Relaxed crystal structures

Sc3ZrGeAs3 (Pm-3m), relaxed in r2SCAN:
{"group": "Pm-3m", "cell": {"a": 5.474}, "sites": [["Zr", "1a", 0, 0, 0], ["Sc", "3c", 0, 0.5, 0.5], ["Ge", "1b", 0.5, 0.5, 0.5], ["As", "3d", 0.5, 0, 0]]}

Zn4Ge4SbAs7 (F-43m), relaxed in r2SCAN:
{"group": "F-43m", "cell": {"a": 11.472}, "sites": [["Sb", "4a", 0, 0, 0], ["As", "4b", 0.5, 0.5, 0.5], ["Zn", "16e", 0.1247, 0.1247, 0.1247], ["Ge", "16e", 0.6312, 0.6312, 0.6312], ["As", "24g", 1.0043, 0.25, 0.25]]}

Zn4Ge5As6Te (F-43m), relaxed in r2SCAN:
{"group": "F-43m", "cell": {"a": 11.428}, "sites": [["Te", "4a", 0, 0, 0], ["Ge", "4b", 0.5, 0.5, 0.5], ["Zn", "16e", 0.1273, 0.1273, 0.1273], ["Ge", "16e", 0.6283, 0.6283, 0.6283], ["As", "24g", 1.0021, 0.25, 0.25]]}

Zn4Ge5As6Po (F-43m), relaxed in r2SCAN:
{"group": "F-43m", "cell": {"a": 11.484}, "sites": [["Po", "4a", 0, 0, 0], ["Ge", "4b", 0.5, 0.5, 0.5], ["Zn", "16e", 0.1299, 0.1299, 0.1299], ["Ge", "16e", 0.6282, 0.6282, 0.6282], ["As", "24g", 0.0016, 0.25, 0.25]]}

Zn4SnGe4As6Te (F-43m), relaxed in r2SCAN:
{"group": "F-43m", "cell": {"a": 11.544}, "sites": [["Te", "4a", 0, 0, 0], ["Sn", "4b", 0.5, 0.5, 0.5], ["Zn", "16e", 0.1269, 0.1269, 0.1269], ["Ge", "16e", 0.6321, 0.6321, 0.6321], ["As", "24g", 0.001, 0.25, 0.25]]}

AgGe4As3 (P-43m), relaxed in r2SCAN:
{"group": "P-43m", "cell": {"a": 5.832}, "sites": [["Ag", "1a", 0, 0, 0], ["As", "3c", 0, 0.5, 0.5], ["Ge", "4e", 0.2399, 0.2399, 0.2399]]}

Be4Ge5As6Po (F-43m), relaxed in r2SCAN:
{"group": "F-43m", "cell": {"a": 10.995}, "sites": [["Po", "4a", 0, 0, 0], ["Ge", "4b", 0.5, 0.5, 0.5], ["Be", "16e", 0.1282, 0.1282, 0.1282], ["Ge", "16e", 0.6276, 0.6276, 0.6276], ["As", "24g", 0.0134, 0.25, 0.25]]}

In3SnGeBiAs2 (R3m), relaxed in r2SCAN:
{"group": "R3m", "cell": {"a": 4.428, "c": 43.74}, "sites": [["In", "3a", 0, 0, 0], ["Ge", "3a", 0, 0, 0.0605], ["In", "3a", 0, 0, 0.2391], ["Bi", "3a", 0, 0, 0.3053], ["In", "3a", 0, 0, 0.4926], ["As", "3a", 0, 0, 0.5531], ["Sn", "3a", 0, 0, 0.746], ["As", "3a", 0, 0, 0.8069]]}

In3SnGeSbAs2 (R3m), relaxed in r2SCAN:
{"group": "R3m", "cell": {"a": 4.4, "c": 43.294}, "sites": [["In", "3a", 0, 0, 0], ["Ge", "3a", 0, 0, 0.0612], ["In", "3a", 0, 0, 0.2426], ["Sb", "3a", 0, 0, 0.3077], ["In", "3a", 0, 0, 0.4951], ["As", "3a", 0, 0, 0.5561], ["Sn", "3a", 0, 0, 0.7472], ["As", "3a", 0, 0, 0.8087]]}
